Relaxed point defects in NaScTiO4 (Pnma)

Each is one defect in a periodic cell, named by the atoms that it adds and removes. Nearby atoms may have rearranged, and its site needn't be the most stable one. Unless it was free, the lattice is the bulk crystal's, which may come from another functional.

Na in place of one Ti atom (Na17O64Sc16Ti15, charge -3), loosely relaxed in r2SCAN+rVV10:
112
Lattice="-9.4059 -6.0757 0 9.4059 -6.0757 0 0 -6.0757 10.7902" pbc="T T T"
O 5.824 -8.374 0.275
O -3.58 -8.338 0.275
O -3.583 -5.316 0.27
O 5.818 -5.318 0.326
O -0.689 -11.394 0.721
O -0.704 -8.36 0.733
O -0.702 -5.316 0.72
O -0.704 -2.274 0.733
Sc -5.481 -8.358 1.095
Sc 3.923 -8.352 1.095
Sc -5.483 -5.317 1.12
Sc 3.913 -5.317 1.103
Ti -8.853 -6.835 1.249
Ti 0.555 -9.873 1.251
Ti 0.544 -6.837 1.258
Ti 0.548 -3.795 1.258
Na -2.446 -9.877 1.635
Na 6.955 -6.846 1.636
O 1.764 -11.394 1.657
O 1.753 -8.353 1.655
Na -2.478 -6.846 1.667
O 1.743 -5.319 1.666
Na -2.472 -3.792 1.662
O 1.754 -2.282 1.655
O 4.385 -9.84 2.439
O -5.018 -6.869 2.435
O -5.053 -9.88 2.475
O 4.351 -6.831 2.475
O -0.309 -12.906 2.92
O -0.309 -9.88 2.92
O -0.339 -6.836 2.91
O -0.337 -3.796 2.91
O -2.927 -11.394 3.731
O -2.931 -8.398 3.702
O 6.473 -8.315 3.705
Na 2.274 -9.859 3.771
Na -7.133 -6.849 3.764
Na 2.288 -6.832 3.779
O -2.921 -5.313 3.751
Na 2.295 -3.806 3.779
Ti -4.153 -9.852 4.155
Ti 5.206 -9.907 4.191
Ti 5.246 -6.851 4.156
Ti -4.21 -6.793 4.196
Sc -0.814 -11.393 4.308
Sc -0.842 -8.355 4.299
Sc 8.565 -8.354 4.299
Sc -0.822 -5.315 4.308
O 4.027 -11.392 4.493
O -5.449 -8.376 4.644
O 3.955 -8.33 4.647
O 3.981 -5.32 4.654
O -8.323 -8.368 5.115
O 1.081 -8.343 5.117
O 1.098 -5.317 5.123
O 1.139 -11.394 5.165
O -1.103 -12.907 5.652
O -1.103 -9.879 5.651
O 8.301 -9.876 5.651
O -1.105 -6.831 5.65
O -3.974 -12.882 6.087
O -3.974 -9.905 6.083
O 5.459 -9.711 6.051
O -3.945 -6.999 6.051
Sc 0.838 -12.932 6.503
Sc -8.568 -9.877 6.485
Sc 0.838 -9.855 6.504
Sc 0.837 -6.833 6.486
Ti -5.246 -11.395 6.628
Na 3.993 -11.393 6.667
Ti 4.161 -8.416 6.651
Ti -5.246 -8.298 6.652
Na 6.914 -11.391 6.925
Na -2.281 -14.42 7.008
Na -2.293 -11.394 7.004
O -6.47 -9.947 7.034
Na -2.282 -8.369 7.002
O 2.934 -6.76 7.036
O 2.805 -13.23 7.154
O 2.804 -9.556 7.155
O 0.255 -14.454 7.862
O 0.359 -11.393 7.88
O 0.255 -8.332 7.862
O 0.335 -5.317 7.878
O -4.338 -11.393 8.312
O -4.331 -8.383 8.318
O 5.074 -8.328 8.32
O 5.18 -11.393 8.449
O -1.737 -12.898 9.148
Na -6.933 -11.389 9.14
Na 2.547 -11.393 9.084
O -1.738 -9.885 9.149
O -1.734 -15.946 9.179
Na 2.45 -14.431 9.158
Na 2.452 -8.341 9.158
O -1.734 -6.838 9.179
Ti -0.552 -14.433 9.54
Ti -0.514 -11.393 9.538
Ti 8.863 -11.393 9.523
Ti -0.551 -8.354 9.539
Sc -3.893 -12.918 9.694
Sc 5.509 -12.882 9.671
Sc -3.894 -9.868 9.693
Sc 5.509 -9.904 9.672
O 0.725 -15.944 10.072
O 0.718 -12.917 10.073
O 0.719 -9.867 10.072
O 0.725 -6.84 10.071
O -5.804 -12.903 10.526
O 3.591 -12.909 10.533
O -5.806 -9.881 10.525
O 3.59 -9.877 10.533

Sc in place of one O atom (Na16O63Sc17Ti16, charge +1), loosely relaxed in r2SCAN+rVV10:
112
Lattice="-9.4059 -6.0757 0 9.4059 -6.0757 0 0 -6.0757 10.7902" pbc="T T T"
O 5.818 -8.373 0.289
O -3.588 -8.336 0.29
O -3.573 -5.316 0.273
O 5.825 -5.317 0.283
O -0.688 -11.391 0.743
O -0.705 -8.355 0.714
O -0.698 -5.317 0.709
O -0.707 -2.279 0.714
Sc -5.475 -5.316 0.966
Sc -5.484 -8.355 1.087
Sc 3.921 -8.352 1.084
Sc 3.917 -5.316 1.118
Ti 0.547 -9.857 1.201
Ti -8.86 -6.85 1.2
Ti 0.553 -6.814 1.237
Ti 0.552 -3.815 1.237
O 1.77 -8.323 1.514
O 1.769 -2.31 1.516
Na -2.42 -9.862 1.631
Na -2.377 -6.838 1.616
Na 6.979 -6.848 1.632
Na -2.379 -3.801 1.617
O 1.802 -11.394 1.694
O 1.765 -5.317 1.663
O -5.109 -9.849 2.507
O 4.296 -6.859 2.507
O 4.06 -9.98 2.633
O -5.346 -6.725 2.636
O -0.225 -12.954 2.919
O -0.223 -9.83 2.92
O -0.288 -6.838 2.921
O -0.289 -3.796 2.921
Na 2.192 -8.947 3.565
Na -7.215 -7.757 3.565
O -2.886 -11.39 3.689
Sc 2.899 -11.389 3.653
O -2.919 -8.403 3.661
O 6.487 -8.304 3.661
O -3.025 -5.316 3.717
Na 2.3 -6.595 3.861
Na 2.3 -4.04 3.86
Ti -4.14 -9.883 4.144
Ti 5.265 -6.824 4.145
Sc -0.799 -11.392 4.214
Ti 5.312 -9.814 4.243
Ti -4.094 -6.892 4.243
Sc 8.563 -8.359 4.303
Sc -0.844 -8.349 4.306
Sc -0.852 -5.317 4.306
O -5.416 -8.393 4.735
O 3.987 -8.314 4.735
O 4.012 -5.316 4.7
O 1.348 -11.392 5.001
O -8.331 -8.42 5.189
O 1.073 -8.29 5.191
O 1.045 -5.317 5.182
O -1.031 -12.864 5.61
O -1.033 -9.921 5.612
O 8.247 -9.869 5.649
O -1.161 -6.838 5.651
O -3.956 -12.909 6.131
O -3.955 -9.876 6.131
O 5.407 -9.922 6.114
O -3.999 -6.786 6.114
Sc 0.866 -12.928 6.477
Sc -8.635 -9.883 6.54
Sc 0.864 -9.858 6.479
Sc 0.77 -6.826 6.541
Ti -5.181 -11.391 6.658
Ti 4.155 -11.392 6.663
Ti -5.265 -8.405 6.675
Ti 4.139 -8.302 6.676
Na -2.261 -14.396 7.028
Na -2.211 -11.401 6.981
Na 7.109 -11.384 7.035
Na -2.262 -8.383 7.032
O 2.938 -12.928 7.054
O -6.469 -9.888 7.087
O 2.938 -9.856 7.053
O 2.936 -6.821 7.088
O 0.342 -11.394 7.826
O 0.321 -14.398 7.866
O 0.321 -8.386 7.867
O 0.276 -5.316 7.892
O -4.317 -11.393 8.327
O 5.062 -11.392 8.34
O 5.075 -8.363 8.316
O -4.331 -8.346 8.316
O -1.735 -12.909 9.13
Na -6.968 -11.393 9.108
O -1.735 -9.875 9.129
O -1.75 -15.938 9.157
Na 2.44 -14.418 9.182
Na 2.47 -11.392 9.179
Na 2.439 -8.359 9.189
O -1.75 -6.844 9.157
Ti -0.539 -14.419 9.537
Ti -0.497 -11.393 9.509
Ti -0.54 -8.367 9.537
Ti 8.834 -11.392 9.551
Sc -3.845 -12.924 9.67
Sc 5.524 -12.904 9.697
Sc -3.845 -9.861 9.668
Sc 5.523 -9.88 9.698
O 0.718 -15.954 10.045
O 0.722 -12.899 10.045
O 0.721 -9.885 10.045
O 0.716 -6.831 10.045
O -5.78 -12.918 10.501
O -5.781 -9.867 10.499
O 3.619 -12.917 10.55
O 3.618 -9.866 10.551

Sc in place of one O atom (Na16O63Sc17Ti16, charge +3), loosely relaxed in r2SCAN+rVV10:
112
Lattice="-9.4059 -6.0757 0 9.4059 -6.0757 0 0 -6.0757 10.7902" pbc="T T T"
O 5.819 -8.375 0.288
O -3.585 -8.332 0.291
O -3.564 -5.315 0.271
O 5.834 -5.316 0.287
O -0.676 -11.391 0.739
O -0.702 -8.359 0.719
O -0.686 -5.315 0.715
O -0.7 -2.273 0.718
Sc -5.46 -5.316 0.958
Sc -5.488 -8.36 1.075
Sc 3.916 -8.349 1.074
Sc 3.926 -5.317 1.122
Ti 0.533 -9.836 1.187
Ti -8.871 -6.869 1.187
Ti 0.562 -6.806 1.236
Ti 0.562 -3.823 1.235
O 1.774 -8.329 1.5
O 1.775 -2.304 1.5
Na -2.411 -9.859 1.623
Na 6.993 -6.854 1.619
Na -2.353 -6.832 1.591
Na -2.353 -3.795 1.592
O 1.811 -11.393 1.671
O 1.779 -5.317 1.668
O -5.096 -9.842 2.523
O 4.309 -6.867 2.523
O 4.016 -9.99 2.688
O -5.389 -6.717 2.688
O -0.217 -12.948 2.918
O -0.217 -9.836 2.919
O -0.276 -6.841 2.922
O -0.275 -3.791 2.921
Na 2.201 -8.871 3.547
Na -7.204 -7.841 3.546
Sc 2.757 -11.392 3.567
O -2.921 -11.392 3.712
O -2.949 -8.368 3.674
O 6.458 -8.34 3.674
O -3.029 -5.314 3.705
Na 2.286 -6.57 3.864
Na 2.288 -4.061 3.863
Ti -4.14 -9.879 4.146
Ti 5.264 -6.82 4.145
Sc -0.795 -11.392 4.211
Ti 5.302 -9.834 4.231
Ti -4.101 -6.862 4.232
Sc -0.823 -8.35 4.304
Sc 8.582 -8.358 4.301
Sc -0.831 -5.314 4.301
O -5.378 -8.384 4.727
O 4.027 -8.325 4.727
O 4.027 -5.318 4.684
O 1.336 -11.393 5.009
O -8.325 -8.418 5.195
O 1.081 -8.291 5.196
O 1.046 -5.316 5.189
O -1.031 -12.862 5.604
O -1.032 -9.923 5.606
O 8.244 -9.866 5.643
O -1.163 -6.839 5.643
O -3.96 -12.906 6.125
O -3.959 -9.88 6.126
O 5.384 -9.945 6.089
O -4.019 -6.762 6.091
Sc 0.851 -12.937 6.489
Sc -8.653 -9.883 6.544
Sc 0.85 -9.85 6.49
Sc 0.753 -6.826 6.544
Ti -5.177 -11.395 6.67
Ti 4.148 -11.394 6.734
Ti -5.273 -8.401 6.688
Ti 4.132 -8.313 6.689
Na -2.251 -14.389 7.033
Na -2.197 -11.398 6.982
Na 7.123 -11.388 7.026
Na -2.25 -8.392 7.034
O 2.948 -12.92 7.062
O -6.444 -9.882 7.056
O 2.947 -9.866 7.062
O 2.962 -6.829 7.057
O 0.341 -11.393 7.828
O 0.321 -14.4 7.868
O 0.323 -8.385 7.868
O 0.29 -5.317 7.896
O -4.332 -11.393 8.319
O 5.066 -11.392 8.34
O 5.07 -8.371 8.301
O -4.336 -8.338 8.301
O -1.741 -12.909 9.133
Na -6.981 -11.39 9.128
O -1.741 -9.875 9.131
O -1.752 -15.94 9.156
Na 2.422 -14.412 9.205
Na 2.443 -11.393 9.223
Na 2.428 -8.37 9.208
O -1.752 -6.844 9.155
Ti -0.541 -14.418 9.53
Ti -0.507 -11.393 9.505
Ti 8.834 -11.394 9.546
Ti -0.541 -8.369 9.529
Sc -3.839 -12.921 9.672
Sc 5.544 -12.912 9.718
Sc -3.84 -9.863 9.67
Sc 5.544 -9.872 9.719
O 0.714 -15.949 10.041
O 0.716 -9.884 10.049
O 0.715 -6.836 10.041
O 0.715 -12.9 10.05
O -5.774 -12.916 10.507
O -5.775 -9.868 10.506
O 3.628 -12.916 10.558
O 3.629 -9.871 10.559

Sc in place of one O atom (Na16O63Sc17Ti16, charge +5), loosely relaxed in r2SCAN+rVV10:
112
Lattice="-9.4059 -6.0757 0 9.4059 -6.0757 0 0 -6.0757 10.7902" pbc="T T T"
O 5.737 -8.402 0.217
O -3.668 -8.309 0.218
O -3.468 -5.316 0.219
O 5.879 -5.318 0.227
O -0.762 -2.331 0.749
O -0.762 -8.302 0.75
O -0.718 -5.317 0.773
Sc -5.535 -8.355 1.106
Sc 3.869 -8.355 1.104
Sc 3.924 -5.318 1.096
Ti 0.505 -6.737 1.3
Sc -5.056 -5.318 1.335
Ti 0.505 -3.897 1.301
Ti 0.431 -9.589 1.466
Ti -8.974 -7.123 1.465
Na -2.412 -6.895 1.647
Na -2.413 -3.737 1.648
O 1.492 -11.392 1.728
Na -2.624 -9.789 1.67
Na 6.784 -6.927 1.669
O 1.754 -5.317 1.683
O 1.722 -8.324 1.76
O 1.724 -2.311 1.761
O -5.015 -9.853 2.44
O 4.391 -6.859 2.438
O 4.372 -9.812 2.514
O -5.029 -6.899 2.513
O -0.565 -12.871 2.905
O -0.566 -9.916 2.906
O -0.344 -6.856 2.931
O -0.345 -3.778 2.931
O -2.985 -11.393 3.734
O -2.959 -8.351 3.746
O 6.446 -8.36 3.745
O -2.97 -5.317 3.708
Na 2.272 -6.845 3.795
Na 2.274 -3.787 3.795
Na 2.32 -9.892 3.872
Na -7.082 -6.82 3.876
Ti -4.166 -9.857 4.11
Ti 5.237 -6.849 4.108
Ti 5.27 -9.865 4.211
Ti -4.134 -6.84 4.212
Sc -0.83 -5.317 4.304
Sc -0.913 -11.394 4.396
Sc 8.527 -8.362 4.358
Sc -0.878 -8.348 4.358
O 3.976 -5.319 4.595
O 3.988 -11.394 4.669
O -5.41 -8.365 4.67
O 3.995 -8.345 4.67
O 1.063 -8.38 5.13
O -8.344 -8.332 5.13
O 1.078 -5.318 5.128
O 1.045 -11.394 5.163
O -1.137 -12.927 5.714
O -1.136 -9.86 5.712
O 8.281 -9.886 5.672
O -1.124 -6.825 5.671
O -3.962 -12.894 6.087
O -3.964 -9.895 6.088
O 5.39 -9.88 6.126
O -4.014 -6.83 6.127
Sc -8.584 -9.854 6.431
Sc 0.823 -6.858 6.431
Sc 0.784 -12.914 6.505
Ti -5.074 -11.401 6.467
Sc 0.785 -9.874 6.504
Ti 4.105 -11.399 6.636
Ti -5.317 -8.365 6.622
Ti 4.088 -8.358 6.624
Na 7.006 -11.394 6.897
O -6.459 -9.858 6.926
O 2.95 -6.852 6.927
Na -2.344 -14.453 7.005
O 2.913 -12.923 7.034
O 2.913 -9.866 7.036
Na -2.344 -8.336 6.997
Na -2.228 -11.396 7.095
O 0.327 -11.394 7.908
O 0.443 -5.318 7.918
O 0.38 -14.491 7.972
O 0.38 -8.296 7.972
O -4.399 -11.394 8.297
O 4.959 -11.393 8.308
O -4.438 -8.382 8.303
O 4.966 -8.33 8.305
Na -6.651 -11.39 8.449
O -1.8 -15.941 9.042
O -1.8 -6.845 9.043
Na 2.45 -14.297 9.119
O -1.763 -12.93 9.11
O -1.762 -9.856 9.108
Na 2.449 -8.484 9.123
Na 2.464 -11.387 9.171
Ti 8.707 -11.392 9.285
Ti -0.606 -14.374 9.518
Ti -0.484 -11.391 9.541
Ti -0.608 -8.41 9.516
Sc -3.877 -12.913 9.621
Sc -3.879 -9.873 9.62
Sc 5.46 -12.917 9.655
Sc 5.46 -9.87 9.656
O 0.672 -12.916 10.092
O 0.671 -9.871 10.092
O 0.438 -16.154 10.327
O 0.44 -6.632 10.326
O 3.574 -12.915 10.55
O -5.929 -12.77 10.584
O -5.928 -10.015 10.581
O 3.575 -9.871 10.551
Sc -7.411 -11.393 10.658

Sc in place of one O atom (Na16O63Sc17Ti16, charge +2, atomic moments summing to 0.9 μB), loosely relaxed in r2SCAN+rVV10:
112
Lattice="-9.4059 -6.0757 0 9.4059 -6.0757 0 0 -6.0757 10.7902" pbc="T T T"
O 5.821 -8.375 0.288
O -3.585 -8.332 0.29
O -3.566 -5.316 0.272
O 5.832 -5.316 0.287
O -0.677 -11.392 0.741
O -0.701 -8.357 0.714
O -0.69 -5.315 0.712
O -0.701 -2.275 0.714
Sc -5.466 -5.315 0.96
Sc -5.485 -8.358 1.081
Sc 3.92 -8.351 1.08
Sc 3.925 -5.317 1.122
Ti 0.538 -9.843 1.196
Ti -8.866 -6.86 1.195
Ti 0.557 -6.808 1.237
Ti 0.556 -3.82 1.236
O 1.77 -8.329 1.508
O 1.77 -2.304 1.51
Na -2.419 -9.86 1.635
Na 6.984 -6.852 1.635
Na -2.365 -6.836 1.607
Na -2.366 -3.797 1.607
O 1.804 -11.393 1.686
O 1.771 -5.317 1.665
O -5.107 -9.845 2.512
O 4.297 -6.865 2.513
O 4.036 -9.986 2.656
O -5.371 -6.72 2.658
O -0.226 -12.953 2.916
O -0.226 -9.83 2.917
O -0.282 -6.838 2.922
O -0.282 -3.795 2.921
Sc 2.833 -11.389 3.605
Na 2.188 -8.91 3.552
Na -7.218 -7.796 3.553
O -2.896 -11.392 3.697
O -2.931 -8.384 3.666
O 6.475 -8.323 3.667
O -3.029 -5.315 3.712
Na 2.295 -6.585 3.863
Na 2.296 -4.048 3.861
Ti -4.142 -9.888 4.142
Ti 5.262 -6.82 4.142
Sc -0.804 -11.391 4.205
Ti 5.312 -9.824 4.238
Ti -4.094 -6.883 4.238
Sc 8.567 -8.359 4.3
Sc -0.84 -8.349 4.303
Sc -0.845 -5.315 4.305
O -5.405 -8.385 4.736
O 4 -8.324 4.736
O 4.013 -5.317 4.699
O 1.345 -11.393 5
O -8.331 -8.421 5.193
O 1.074 -8.289 5.194
O 1.046 -5.317 5.182
O -1.027 -12.861 5.604
O -1.029 -9.924 5.607
O 8.246 -9.866 5.647
O -1.161 -6.839 5.648
O -3.963 -12.91 6.133
O -3.962 -9.877 6.134
O 5.401 -9.932 6.108
O -4.005 -6.776 6.11
Sc 0.859 -12.932 6.481
Sc -8.644 -9.887 6.541
Sc 0.858 -9.855 6.482
Sc 0.762 -6.823 6.541
Ti -5.181 -11.392 6.662
Ti 4.154 -11.391 6.702
Ti -5.267 -8.396 6.68
Ti 4.137 -8.313 6.68
Na -2.257 -14.393 7.032
Na -2.202 -11.399 6.98
Na 7.118 -11.387 7.033
Na -2.256 -8.389 7.034
O 2.943 -12.919 7.062
O -6.453 -9.884 7.07
O 2.943 -9.866 7.062
O 2.953 -6.827 7.071
O 0.343 -11.393 7.825
O 0.325 -14.4 7.865
O 0.326 -8.385 7.865
O 0.285 -5.317 7.895
O -4.325 -11.393 8.321
O 5.065 -11.392 8.341
O 5.071 -8.368 8.311
O -4.334 -8.341 8.311
O -1.737 -12.909 9.131
Na -6.972 -11.391 9.112
O -1.738 -9.874 9.129
O -1.751 -15.938 9.157
Na 2.435 -14.415 9.191
Na 2.46 -11.394 9.205
Na 2.436 -8.365 9.197
O -1.751 -6.844 9.157
Ti -0.54 -14.419 9.529
Ti -0.499 -11.393 9.504
Ti 8.837 -11.393 9.547
Ti -0.54 -8.368 9.529
Sc -3.843 -12.92 9.67
Sc 5.535 -12.908 9.712
Sc -3.843 -9.864 9.669
Sc 5.534 -9.875 9.713
O 0.717 -15.951 10.043
O 0.719 -12.899 10.048
O 0.719 -9.885 10.048
O 0.717 -6.833 10.044
O -5.778 -12.917 10.503
O -5.779 -9.868 10.501
O 3.623 -12.917 10.555
O 3.623 -9.869 10.556

Sc in place of one O atom (Na16O63Sc17Ti16, charge +4, atomic moments summing to 0.9 μB), loosely relaxed in r2SCAN+rVV10:
112
Lattice="-9.4059 -6.0757 0 9.4059 -6.0757 0 0 -6.0757 10.7902" pbc="T T T"
O 5.733 -8.405 0.217
O -3.673 -8.306 0.217
O -3.485 -5.317 0.216
O 5.881 -5.318 0.224
O -0.789 -8.314 0.734
O -0.759 -5.318 0.731
O -0.789 -2.322 0.734
Sc -5.55 -8.357 1.106
Sc 3.854 -8.355 1.105
Sc 3.901 -5.318 1.105
Ti 0.503 -6.714 1.304
Sc -5.074 -5.318 1.328
Ti 0.502 -3.922 1.304
Ti 0.43 -9.557 1.466
Ti -8.976 -7.155 1.466
Na -2.403 -6.888 1.637
Na -2.402 -3.748 1.64
O 1.503 -11.394 1.741
Na -2.615 -9.783 1.664
Na 6.79 -6.929 1.663
O 1.811 -5.317 1.712
O 1.755 -8.33 1.783
O 1.755 -2.306 1.781
O -4.994 -9.851 2.436
O 4.412 -6.862 2.435
O 4.383 -9.813 2.511
O -5.02 -6.898 2.51
O -0.564 -12.875 2.914
O -0.563 -9.912 2.915
O -0.362 -6.856 2.947
O -0.362 -3.778 2.947
O -2.982 -11.393 3.741
O -2.972 -5.317 3.72
O 6.446 -8.361 3.752
O -2.96 -8.349 3.752
Na 2.263 -6.837 3.769
Na 2.26 -3.79 3.768
Na 2.31 -9.889 3.858
Na -7.094 -6.823 3.859
Ti -4.165 -9.857 4.109
Ti 5.241 -6.848 4.107
Ti 5.271 -9.865 4.21
Ti -4.134 -6.84 4.21
Sc -0.822 -5.317 4.299
Sc -0.901 -11.393 4.389
Sc 8.533 -8.366 4.356
Sc -0.871 -8.344 4.355
O 3.977 -5.319 4.595
O 3.984 -11.394 4.669
O -5.413 -8.367 4.668
O 3.993 -8.344 4.669
O 1.068 -8.379 5.133
O -8.339 -8.332 5.133
O 1.084 -5.317 5.129
O 1.05 -11.394 5.165
O -1.136 -12.924 5.714
O -1.136 -9.861 5.714
O 8.282 -9.885 5.68
O -1.121 -6.825 5.68
O -3.962 -12.894 6.09
O -3.964 -9.893 6.09
O 5.39 -9.879 6.127
O -4.015 -6.83 6.127
Sc -8.586 -9.853 6.434
Sc 0.822 -6.857 6.434
Sc 0.779 -12.915 6.512
Ti -5.076 -11.4 6.47
Sc 0.779 -9.872 6.512
Ti 4.103 -11.399 6.638
Ti -5.315 -8.366 6.621
Ti 4.089 -8.357 6.622
Na 7.009 -11.394 6.898
O -6.455 -9.861 6.931
O 2.954 -6.848 6.932
Na -2.334 -14.453 7.013
O 2.915 -12.924 7.033
O 2.915 -9.865 7.034
Na -2.331 -8.328 7.011
Na -2.222 -11.393 7.094
O 0.332 -11.394 7.905
O 0.449 -5.318 7.915
O 0.384 -14.495 7.966
O 0.386 -8.291 7.967
O -4.4 -11.393 8.297
O 4.956 -11.394 8.309
O -4.441 -8.38 8.302
O 4.963 -8.332 8.302
Na -6.651 -11.391 8.466
O -1.804 -15.95 9.035
O -1.805 -6.836 9.034
Na 2.449 -14.311 9.12
O -1.774 -12.931 9.097
O -1.773 -9.855 9.095
Na 2.45 -8.479 9.126
Na 2.451 -11.39 9.178
Ti 8.707 -11.392 9.283
Ti -0.596 -14.362 9.528
Ti -0.501 -11.391 9.549
Ti -0.597 -8.42 9.527
Sc -3.879 -12.918 9.621
Sc -3.879 -9.869 9.62
Sc 5.465 -12.92 9.661
Sc 5.466 -9.868 9.661
O 0.671 -12.924 10.08
O 0.67 -9.864 10.08
O 0.444 -16.147 10.319
O 0.443 -6.64 10.319
O 3.576 -12.915 10.546
O 3.578 -9.873 10.547
O -5.935 -12.772 10.579
O -5.935 -10.016 10.579
Sc -7.432 -11.395 10.674

Sc in place of one Na atom (Na15O64Sc17Ti16, charge +2), loosely relaxed in r2SCAN+rVV10:
112
Lattice="-9.4059 -6.0757 0 9.4059 -6.0757 0 0 -6.0757 10.7902" pbc="T T T"
O -3.596 -8.36 0.234
O 5.81 -8.347 0.233
O -3.604 -5.316 0.243
O 5.81 -5.316 0.235
O -0.733 -11.393 0.72
O -0.723 -8.358 0.706
O -0.714 -5.316 0.711
O -0.722 -2.276 0.706
Sc -5.514 -8.356 1.079
Sc 3.892 -8.351 1.079
Sc -5.523 -5.316 1.086
Sc 3.899 -5.315 1.086
Ti 0.532 -9.864 1.249
Ti -8.874 -6.834 1.249
Ti 0.546 -6.833 1.226
Ti 0.546 -3.789 1.227
O 1.735 -11.392 1.639
Na -2.447 -9.874 1.61
O 1.747 -8.355 1.629
Na -2.431 -6.841 1.588
Na 6.959 -6.842 1.613
O 1.746 -5.316 1.628
Na -2.433 -3.795 1.588
O 1.747 -2.277 1.629
O -5.039 -9.863 2.486
O 4.39 -9.876 2.471
O -5.016 -6.83 2.471
O 4.368 -6.843 2.486
O -0.343 -12.931 2.921
O -0.343 -9.852 2.92
O -0.329 -6.855 2.916
O -0.33 -3.777 2.915
O -2.951 -11.39 3.743
O 6.463 -8.357 3.743
O -2.942 -8.348 3.742
Na 2.262 -9.865 3.779
Na -7.144 -6.838 3.783
Na 2.265 -6.84 3.775
O -2.921 -5.315 3.771
Na 2.263 -3.787 3.774
Ti -4.161 -9.877 4.129
Ti 5.261 -9.86 4.111
Ti -4.145 -6.837 4.111
Ti 5.244 -6.819 4.129
Sc -0.739 -5.316 4.203
Sc -0.803 -11.391 4.284
Sc -0.835 -8.358 4.296
Sc 8.57 -8.349 4.296
O 3.981 -11.392 4.682
O 4.022 -8.394 4.695
O -5.384 -8.312 4.696
O 3.997 -5.316 4.666
O 1.104 -11.391 5.145
O -8.348 -8.386 5.148
O 1.059 -8.322 5.148
O 1.101 -5.316 5.14
O -1.112 -12.916 5.645
O -1.112 -9.868 5.645
O 8.214 -9.985 5.748
O -1.192 -6.725 5.749
O -3.999 -12.908 6.115
O 5.515 -9.957 6.115
O -3.999 -9.877 6.114
O -3.888 -6.748 6.115
Sc 0.793 -12.913 6.495
Sc -8.578 -9.877 6.518
Sc 0.793 -9.872 6.495
Sc 0.829 -6.833 6.518
Ti -5.226 -11.399 6.645
Ti 4.088 -11.396 6.599
Ti -5.245 -8.393 6.657
Ti 4.163 -8.329 6.656
Sc 7.04 -11.391 6.829
O 2.972 -12.909 7.038
Na -2.269 -11.394 6.994
O -6.456 -9.86 7.042
O 2.971 -9.878 7.04
O 2.951 -6.852 7.043
Na -2.265 -14.336 7.052
Na -2.266 -8.453 7.054
O 0.34 -14.431 7.877
O 0.322 -11.392 7.879
O 0.34 -8.354 7.876
O 0.29 -5.317 7.86
O 5.231 -11.392 8.203
O -4.375 -11.392 8.294
O -4.36 -8.351 8.288
O 5.046 -8.358 8.288
O -1.775 -15.984 9.015
O -1.775 -6.798 9.014
O -1.766 -12.914 9.12
O -1.766 -9.87 9.121
Na 2.426 -14.423 9.179
Na -6.993 -11.385 9.194
Na 2.372 -11.389 9.21
Na 2.425 -8.352 9.177
Ti -0.546 -14.434 9.53
Ti -0.584 -11.396 9.527
Ti -0.545 -8.36 9.531
Ti 8.837 -11.396 9.552
Sc -3.903 -12.908 9.689
Sc 5.511 -12.909 9.677
Sc -3.903 -9.875 9.689
Sc 5.512 -9.874 9.678
O 0.676 -15.953 10.06
O 0.691 -12.924 10.059
O 0.693 -9.859 10.059
O 0.676 -6.83 10.059
O -5.817 -12.913 10.526
O 3.599 -12.9 10.513
O -5.816 -9.869 10.526
O 3.599 -9.882 10.512
